Relaxed structures: P42/mnm RuO2(100) on R-3m RbLaSe2(10-14)

3 cells of RuO2(100) on 1 of RbLaSe2(10-14), with [010] along [1-210]; the film is strained by +0.8% and −0.6% in the plane and −0.2% along its normal. The learned potential PET-MAD placed the film on the substrate, for up to three pairs of terminations. DFT then relaxed up to 6 Å on each side of the interface, with the rest of the substrate held and the rest of the film rigid, and the same atoms of each slab alone.

The interface (6 La, 36 O, 6 Rb, 18 Ru and 12 Se atoms), relaxed in r2SCAN+rVV10:
78
Lattice="4.4428 0 0 0 9.4079 0 0 0 44.8" pbc="T T F"
Se 0 1.649 6.676
Rb 2.224 8.343 6.755
La 2.22 3.541 7.056
Se 4.439 5.635 7.063
Se 2.219 3.689 9.96
Rb 4.442 1.017 10.061
La 4.44 5.773 10.051
Se 2.215 7.802 10.249
Se 0 5.765 13.091
Rb 2.221 3.114 13.286
La 2.221 7.818 13.286
Se 0 0.463 13.481
Se 2.221 7.863 16.317
La 0 0.508 16.511
Rb 0 5.212 16.511
Se 2.221 2.561 16.706
Se 0.001 0.569 19.532
La 2.222 2.632 19.727
Rb 2.217 7.334 19.81
Se 0.006 4.7 19.892
Se 2.251 2.623 22.741
Rb 4.337 9.4 22.916
La 0.025 4.607 22.965
Se 2.275 6.616 23.521
O 0.453 1.609 25.141
O 0.326 4.751 25.194
O 0.419 8.045 25.249
Ru 1.214 6.407 25.893
Ru 1.153 3.178 26.073
Ru 1.115 0.134 26.155
O 2.144 4.831 26.74
O 2.147 7.912 26.795
O 2.178 1.663 26.853
O 4.332 3.234 27.436
O 4.355 6.378 27.392
O 4.314 0.108 27.505
Ru 3.44 4.824 28.204
Ru 3.443 7.918 28.249
Ru 3.453 1.683 28.3
O 2.558 0.096 29.123
O 2.555 3.262 29.102
O 2.557 6.364 29.095
O 0.334 4.819 29.616
O 0.342 7.929 29.632
O 0.342 1.677 29.659
Ru 1.203 0.103 30.5
Ru 1.204 3.247 30.491
Ru 1.198 6.373 30.487
O 2.05 1.672 31.373
O 2.05 4.808 31.373
O 2.05 7.944 31.373
O 4.268 0.108 31.824
O 4.268 3.244 31.824
O 4.268 6.38 31.824
Ru 3.437 1.665 32.716
Ru 3.437 4.801 32.716
Ru 3.437 7.937 32.716
O 2.592 0.098 33.585
O 2.592 3.234 33.585
O 2.592 6.37 33.585
O 0.371 1.668 34.08
O 0.371 4.804 34.08
O 0.371 7.94 34.08
Ru 1.226 0.1 34.955
Ru 1.226 3.236 34.955
Ru 1.226 6.372 34.955
O 2.08 1.668 35.825
O 2.08 4.804 35.825
O 2.08 7.94 35.825
O 4.33 0.098 36.346
O 4.33 3.234 36.346
O 4.33 6.37 36.346
Ru 3.366 1.663 37.197
Ru 3.366 4.799 37.197
Ru 3.366 7.935 37.197
O 2.797 0.095 38.112
O 2.797 3.231 38.112
O 2.797 6.367 38.112

The slab of R-3m RbLaSe2(10-14) alone (6 La, 6 Rb and 12 Se atoms), relaxed in r2SCAN+rVV10:
24
Lattice="4.4428 0 0 0 9.4079 0 0 0 30.24" pbc="T T F"
Se 0 1.649 6.902
Rb 2.224 8.343 6.981
La 2.22 3.541 7.282
Se 4.439 5.635 7.289
Se 2.219 3.689 10.186
Rb 4.442 1.017 10.287
La 4.44 5.773 10.277
Se 2.215 7.802 10.475
Se 0 5.765 13.317
Rb 2.221 3.114 13.512
La 2.221 7.818 13.512
Se 0 0.463 13.707
Se 2.221 7.863 16.543
La 0 0.508 16.737
Rb 0 5.212 16.737
Se 2.221 2.561 16.932
Se 4.438 0.523 19.785
La 2.217 2.549 19.976
Rb 2.214 7.307 19.95
Se 4.437 4.634 20.082
Se 2.216 2.705 22.986
La 4.438 4.791 22.994
Rb 4.441 0.001 23.316
Se 2.216 6.703 23.335

The strained slab of P42/mnm RuO2(100) alone (36 O and 18 Ru atoms), relaxed in r2SCAN+rVV10:
54
Lattice="4.4428 0 0 0 9.4079 0 0 0 26.88" pbc="T T F"
O 0.618 1.681 6.916
O 0.618 4.817 6.916
O 0.618 7.953 6.916
Ru 1.147 0.113 7.852
Ru 1.147 3.249 7.852
Ru 1.147 6.385 7.852
O 2.119 1.681 8.706
O 2.119 4.816 8.706
O 2.119 7.953 8.706
O 4.3 0.113 9.23
O 4.3 3.249 9.23
O 4.3 6.385 9.23
Ru 3.446 1.681 10.093
Ru 3.446 4.817 10.093
Ru 3.446 7.953 10.093
O 2.578 0.113 10.961
O 2.578 3.249 10.962
O 2.578 6.385 10.962
O 0.355 1.681 11.46
O 0.355 4.817 11.46
O 0.355 7.953 11.46
Ru 1.205 0.114 12.333
Ru 1.205 3.25 12.333
Ru 1.205 6.386 12.333
O 2.053 1.681 13.211
O 2.053 4.817 13.211
O 2.053 7.953 13.211
O 4.271 0.117 13.662
O 4.271 3.253 13.662
O 4.271 6.389 13.662
Ru 3.44 1.674 14.554
Ru 3.44 4.81 14.554
Ru 3.44 7.946 14.554
O 2.595 0.107 15.423
O 2.595 3.243 15.423
O 2.595 6.379 15.423
O 0.374 1.677 15.918
O 0.374 4.813 15.918
O 0.374 7.949 15.918
Ru 1.229 0.109 16.793
Ru 1.229 3.245 16.793
Ru 1.229 6.381 16.793
O 2.083 1.677 17.663
O 2.083 4.813 17.663
O 2.083 7.949 17.663
O 4.333 0.107 18.185
O 4.333 3.243 18.185
O 4.333 6.379 18.185
Ru 3.369 1.672 19.035
Ru 3.369 4.808 19.035
Ru 3.369 7.944 19.035
O 2.801 0.104 19.951
O 2.801 3.24 19.951
O 2.801 6.376 19.951
